Relaxed point defects in CuTaS3 (Pnma)

Each is one defect in a periodic cell, named by the atoms that it adds and removes. Nearby atoms may have rearranged, and its site needn't be the most stable one. Unless it was free, the lattice is the bulk crystal's, which may come from another functional.

Ta in place of one S atom (Cu12S35Ta13, charge +4, atomic moments summing to 0.6 μB), loosely relaxed in r2SCAN+rVV10:
60
Lattice="9.4728 0 0 0 10.484 0 0 0 11.7379" pbc="T T T"
S 3.914 0.827 1.029
S 3.888 4.324 1.071
S 3.883 7.846 1.091
S 7.286 7.813 1.224
S 7.311 0.871 1.265
S 7.288 4.293 1.304
Ta 5.659 2.557 1.519
Ta 5.632 6.073 1.564
Ta 5.669 9.55 1.565
Cu 1.982 0.692 2.047
S 0.714 6.056 2.006
S 0.783 2.508 2.143
S 0.57 9.526 2.052
Cu 2.103 4.313 2.403
Cu 2.067 7.844 2.436
Cu 6.672 7.809 3.409
Cu 6.809 0.857 3.475
Cu 6.64 4.28 3.481
S 5.299 6.074 3.832
S 5.355 9.599 3.834
S 5.24 2.482 3.969
Ta 0.924 6.081 4.283
Ta 0.666 9.299 4.336
Ta 0.832 2.792 4.403
S 2.679 4.52 4.627
S 8.739 0.883 4.737
S 8.583 4.422 4.684
S 8.5 7.732 4.671
S 2.55 7.941 4.654
Ta 3.538 2.667 5.819
S 0.829 9.609 6.944
S 0.884 2.595 6.975
S 0.814 6.116 6.985
S 6.923 2.631 7.053
S 6.89 6.116 7.088
S 6.874 9.58 7.065
Ta 8.48 0.827 7.412
Ta 8.533 4.409 7.449
Ta 8.54 7.86 7.475
S 3.997 0.923 7.656
S 3.987 4.299 7.721
S 4.069 7.833 7.823
Cu 2.671 6.073 8.25
Cu 2.7 9.613 8.226
Cu 2.581 2.587 8.401
Cu 7.412 2.616 9.275
Cu 7.402 6.102 9.297
Cu 7.401 9.623 9.28
S 8.8 0.872 9.684
S 8.793 4.359 9.718
S 8.776 7.867 9.734
Ta 3.828 0.826 10.135
Ta 3.788 7.836 10.093
Ta 3.805 4.364 10.159
S 2.162 9.606 10.424
S 2.178 2.568 10.55
S 2.156 6.059 10.457
S 5.578 2.587 10.603
S 5.551 6.061 10.563
S 5.558 9.575 10.551

Ta in place of one Cu atom (Cu11S36Ta13, charge +4), loosely relaxed in r2SCAN+rVV10:
60
Lattice="9.4728 0 0 0 10.484 0 0 0 11.7379" pbc="T T T"
S 4.052 0.858 1.04
S 7.43 0.862 1.113
S 3.976 4.325 1.153
S 7.434 4.417 1.174
S 7.434 7.785 1.177
S 3.972 7.881 1.151
Ta 5.876 2.68 1.477
Ta 5.692 6.103 1.532
Ta 5.886 9.533 1.474
S 0.702 2.63 2.126
S 0.86 6.129 2.076
S 0.706 9.633 2.105
Ta 2.131 0.89 2.37
Cu 2.19 4.308 2.547
Cu 2.191 7.949 2.552
Cu 6.899 0.854 3.341
Cu 6.82 4.37 3.384
Cu 6.803 7.812 3.381
S 5.503 2.586 3.756
S 5.422 6.087 3.819
S 5.5 9.61 3.752
Ta 1.085 6.135 4.351
S 2.592 0.884 4.593
Ta 0.835 2.819 4.645
S 8.643 4.459 4.645
S 8.625 7.784 4.641
Ta 0.777 9.432 4.62
S 8.651 0.896 4.772
S 2.655 4.366 4.784
S 2.637 7.934 4.794
S 6.813 2.668 7.033
S 0.767 6.121 7.009
S 6.806 9.573 7.036
S 0.801 2.582 7.071
S 6.836 6.124 7.052
S 0.795 9.656 7.065
Ta 8.348 0.878 7.422
Ta 8.465 4.396 7.446
Ta 8.472 7.864 7.455
S 4.01 0.877 7.816
S 4 4.392 7.888
S 4.007 7.849 7.892
Cu 2.654 2.633 8.316
Cu 2.594 6.124 8.331
Cu 2.653 9.604 8.315
Cu 7.323 2.636 9.255
Cu 7.314 6.122 9.273
Cu 7.315 9.611 9.256
S 8.693 0.88 9.679
S 8.714 4.379 9.698
S 8.71 7.87 9.705
Ta 3.76 0.874 10.082
Ta 3.727 4.38 10.159
Ta 3.72 7.851 10.165
S 2.115 2.595 10.525
S 2.113 9.625 10.522
S 5.516 2.617 10.585
S 2.09 6.106 10.552
S 5.504 6.107 10.601
S 5.515 9.594 10.59

Ta in place of one Cu atom (Cu11S36Ta13, charge +2), loosely relaxed in r2SCAN+rVV10:
60
Lattice="9.4728 0 0 0 10.484 0 0 0 11.7379" pbc="T T T"
S 4.049 0.863 1.069
S 7.417 0.868 1.126
S 3.987 4.344 1.148
S 3.983 7.873 1.148
S 7.434 4.406 1.17
S 7.431 7.804 1.173
Ta 5.854 2.678 1.508
Ta 5.861 9.543 1.504
Ta 5.726 6.105 1.554
S 0.816 6.121 2.028
S 0.687 2.619 2.067
S 0.681 9.622 2.066
Ta 2.125 0.875 2.456
Cu 2.164 4.306 2.484
Cu 2.165 7.938 2.488
Cu 6.905 0.862 3.353
Cu 6.888 4.366 3.39
Cu 6.874 7.844 3.393
S 5.506 2.602 3.776
S 5.487 6.102 3.83
S 5.502 9.613 3.773
Ta 0.997 6.112 4.307
Ta 1.005 2.697 4.504
Ta 0.99 9.523 4.508
S 8.679 0.894 4.745
S 2.664 4.408 4.708
S 8.685 4.415 4.721
S 8.677 7.845 4.718
S 2.661 7.851 4.717
S 2.561 0.876 4.796
S 0.759 2.632 7.041
S 6.806 2.649 7.038
S 0.759 6.12 7.016
S 0.757 9.609 7.043
S 6.805 9.595 7.039
S 6.804 6.123 7.06
Ta 8.395 0.886 7.401
Ta 8.442 4.4 7.442
Ta 8.443 7.858 7.445
S 3.959 0.876 7.841
S 3.971 4.384 7.895
S 3.975 7.858 7.9
Cu 2.59 2.635 8.332
Cu 2.572 6.122 8.346
Cu 2.589 9.6 8.333
Cu 7.319 2.628 9.253
Cu 7.311 6.129 9.276
Cu 7.315 9.624 9.254
S 8.706 0.883 9.671
S 8.698 4.378 9.708
S 8.7 7.878 9.709
Ta 3.738 0.876 10.102
Ta 3.725 4.377 10.165
Ta 3.719 7.856 10.171
S 2.104 2.602 10.548
S 2.102 9.619 10.55
S 5.507 2.61 10.583
S 2.089 6.107 10.566
S 5.501 6.107 10.601
S 5.508 9.604 10.587

Ta in place of one Cu atom (Cu11S36Ta13, charge +3, atomic moments summing to 0.7 μB), loosely relaxed in r2SCAN+rVV10:
60
Lattice="9.4728 0 0 0 10.484 0 0 0 11.7379" pbc="T T T"
S 4.049 0.861 1.052
S 7.435 0.875 1.12
S 3.976 4.33 1.142
S 3.983 7.893 1.139
S 7.43 4.419 1.171
S 7.437 7.795 1.173
Ta 5.87 2.68 1.493
Ta 5.695 6.111 1.529
Ta 5.889 9.548 1.488
S 0.706 2.633 2.123
S 0.868 6.121 2.063
S 0.726 9.611 2.115
Ta 2.125 0.888 2.398
Cu 2.205 4.309 2.551
Cu 2.217 7.921 2.55
Cu 6.912 0.872 3.354
Cu 6.804 4.392 3.372
Cu 6.798 7.82 3.371
S 5.497 2.597 3.76
S 5.395 6.106 3.802
S 5.503 9.627 3.754
Ta 1.036 6.124 4.35
S 2.571 0.88 4.607
Ta 0.832 2.892 4.627
Ta 0.823 9.349 4.621
S 8.604 4.467 4.654
S 8.601 7.777 4.654
S 8.694 0.876 4.771
S 2.68 4.367 4.784
S 2.68 7.886 4.783
S 6.809 2.665 7.023
S 0.763 6.117 7.026
S 6.805 9.571 7.026
S 0.795 2.599 7.065
S 6.83 6.121 7.05
S 0.797 9.635 7.064
Ta 8.352 0.879 7.387
Ta 8.466 4.396 7.446
Ta 8.469 7.859 7.449
S 4.002 0.878 7.824
S 4 4.391 7.896
S 4.007 7.85 7.899
Cu 2.647 2.635 8.323
Cu 2.596 6.123 8.338
Cu 2.648 9.601 8.325
Cu 7.319 2.626 9.242
Cu 7.315 9.618 9.245
Cu 7.308 6.122 9.271
S 8.706 0.879 9.652
S 8.702 4.373 9.7
S 8.704 7.871 9.703
Ta 3.76 0.877 10.089
Ta 3.723 4.379 10.168
Ta 3.721 7.855 10.172
S 2.111 2.595 10.532
S 2.111 9.626 10.531
S 5.515 2.615 10.582
S 2.089 6.11 10.556
S 5.501 6.107 10.598
S 5.517 9.601 10.587

Ta in place of one Cu atom (Cu11S36Ta13, charge +1, atomic moments summing to 0.7 μB), loosely relaxed in r2SCAN+rVV10:
60
Lattice="9.4728 0 0 0 10.484 0 0 0 11.7379" pbc="T T T"
S 4.062 0.863 1.105
S 7.415 0.872 1.138
S 3.988 4.349 1.147
S 3.99 7.874 1.148
S 7.423 4.406 1.16
S 7.424 7.809 1.161
Ta 5.839 2.674 1.525
Ta 5.851 9.551 1.522
Ta 5.728 6.109 1.558
S 0.638 2.674 2.037
S 0.827 6.12 2.034
S 0.642 9.568 2.028
Ta 2.044 0.879 2.397
Cu 2.169 4.298 2.487
Cu 2.169 7.935 2.489
Cu 6.906 0.869 3.359
Cu 6.907 4.374 3.385
Cu 6.9 7.838 3.387
S 5.525 2.618 3.794
S 5.496 6.105 3.829
S 5.527 9.604 3.79
Ta 1.002 6.123 4.314
Ta 1.006 9.611 4.442
Ta 1.008 2.638 4.451
S 2.651 4.393 4.709
S 8.694 4.406 4.734
S 8.691 7.848 4.733
S 2.648 7.864 4.711
S 2.653 0.886 4.753
S 8.675 0.887 4.759
S 0.759 2.623 7.028
S 6.81 2.639 7.04
S 0.763 6.115 7.026
S 0.759 9.61 7.024
S 6.807 9.598 7.042
S 6.806 6.119 7.055
Ta 8.413 0.882 7.41
Ta 8.448 4.395 7.431
Ta 8.447 7.859 7.429
S 3.957 0.875 7.872
S 3.966 4.375 7.907
S 3.967 7.863 7.911
Cu 2.576 2.63 8.346
Cu 2.575 9.603 8.345
Cu 2.573 6.119 8.356
Cu 7.317 2.624 9.254
Cu 7.311 6.126 9.267
Cu 7.315 9.62 9.256
S 8.705 0.88 9.684
S 8.699 4.374 9.705
S 8.703 7.873 9.703
Ta 3.732 0.875 10.133
Ta 3.722 4.373 10.178
Ta 3.717 7.861 10.183
S 2.096 2.605 10.563
S 5.506 2.608 10.587
S 2.088 6.107 10.575
S 5.5 6.107 10.595
S 2.094 9.615 10.563
S 5.508 9.604 10.59

One Cu vacancy (Cu23S72Ta24, charge -1), relaxed in r2SCAN+rVV10:
119
Lattice="-9.4728 -10.484 0 9.4728 -10.484 0 -9.4728 0 11.7379" pbc="T T T"
S -5.513 -13.111 1.137
S 3.967 -13.106 1.141
S 3.967 -9.609 1.144
S -5.513 -6.108 1.138
S 3.968 -6.114 1.141
S -2.087 -16.6 1.169
S -2.103 -13.091 1.163
S -5.509 -9.61 1.164
S -2.088 -9.609 1.177
S 7.384 -9.61 1.17
S -2.103 -6.13 1.163
S -2.087 -2.62 1.17
Ta -3.714 -14.841 1.544
Ta 5.753 -11.362 1.548
Ta -3.759 -11.323 1.549
Ta -3.761 -7.899 1.55
Ta 5.753 -7.861 1.548
Ta -3.714 -4.382 1.544
S 0.755 -14.859 2.023
S 0.755 -11.359 2.033
S 0.755 -7.864 2.033
S 0.754 -4.364 2.023
S -8.669 -11.291 2.053
S -8.669 -7.932 2.053
Cu -7.338 -13.093 2.459
Cu 2.143 -13.108 2.467
Cu 2.145 -9.611 2.471
Cu -7.337 -6.129 2.46
Cu 2.143 -6.114 2.466
Cu -2.592 -20.094 3.383
Cu -2.586 -16.596 3.384
Cu -2.59 -13.097 3.379
Cu -2.589 -9.61 3.392
Cu -2.59 -6.124 3.379
Cu -2.586 -2.625 3.385
S -3.98 -18.343 3.821
S -3.976 -14.847 3.819
S -3.982 -11.356 3.827
S 5.494 -11.361 3.822
S -3.983 -7.865 3.828
S -3.976 -4.374 3.819
Ta 1.002 -14.877 4.298
Ta -8.47 -14.836 4.297
Ta 1.008 -11.369 4.308
Ta -8.45 -11.327 4.266
Ta -8.451 -7.901 4.266
Ta 1.009 -7.86 4.308
S -6.858 -9.611 4.645
S -6.835 -16.595 4.682
S -0.774 -16.598 4.722
S -10.245 -13.104 4.722
S -6.839 -13.11 4.678
S -0.774 -13.098 4.718
S 2.637 -13.111 4.682
S -10.252 -9.609 4.718
S -0.772 -9.609 4.722
S 2.64 -9.611 4.688
S -6.839 -6.113 4.679
S -0.773 -6.121 4.718
S -8.699 -14.855 7.01
S -2.642 -14.849 7.041
S -12.115 -11.354 7.043
S -8.701 -11.357 7.022
S -2.641 -11.353 7.045
S 0.779 -11.356 7.02
S -12.116 -7.862 7.043
S -8.701 -7.863 7.022
S -2.641 -7.863 7.044
S 0.779 -7.865 7.02
S -8.7 -4.366 7.011
S -2.641 -4.367 7.041
Ta -10.478 -13.092 7.416
Ta -1.008 -13.101 7.418
Ta -10.472 -9.604 7.422
Ta -1.005 -9.605 7.423
Ta -10.478 -6.117 7.416
Ta -1.007 -6.109 7.418
S -5.496 -16.601 7.912
S -5.498 -13.105 7.908
S -14.954 -9.61 7.939
S -5.497 -9.61 7.911
S -5.498 -6.115 7.909
S -5.496 -2.618 7.912
Cu -6.887 -14.853 8.347
Cu -6.887 -7.863 8.35
Cu -6.887 -4.367 8.347
Cu -6.878 -18.352 8.362
Cu -6.887 -11.357 8.351
Cu -6.879 -0.868 8.362
Cu -11.616 -14.851 9.256
Cu -2.144 -14.851 9.257
Cu -11.615 -11.358 9.258
Cu -2.144 -11.356 9.261
Cu -11.616 -7.86 9.258
Cu -2.144 -7.861 9.26
S -10.227 -16.597 9.694
S -10.227 -13.104 9.694
S -0.755 -13.103 9.694
S -10.233 -9.608 9.702
S -0.754 -9.608 9.699
S -10.227 -6.112 9.694
Ta -5.751 -16.599 10.19
Ta -15.223 -13.103 10.189
Ta -5.752 -13.105 10.184
Ta -15.217 -9.609 10.223
Ta -5.752 -9.609 10.185
Ta -5.752 -6.113 10.185
S -7.384 -18.343 10.576
S -13.437 -14.858 10.583
S -7.387 -14.85 10.561
S -3.964 -14.848 10.583
S -16.856 -11.363 10.576
S -13.433 -11.37 10.583
S -7.385 -11.358 10.565
S -3.966 -11.358 10.586
S -13.434 -7.851 10.583
S -7.385 -7.864 10.565
S -3.965 -7.864 10.587
S -7.387 -4.372 10.561
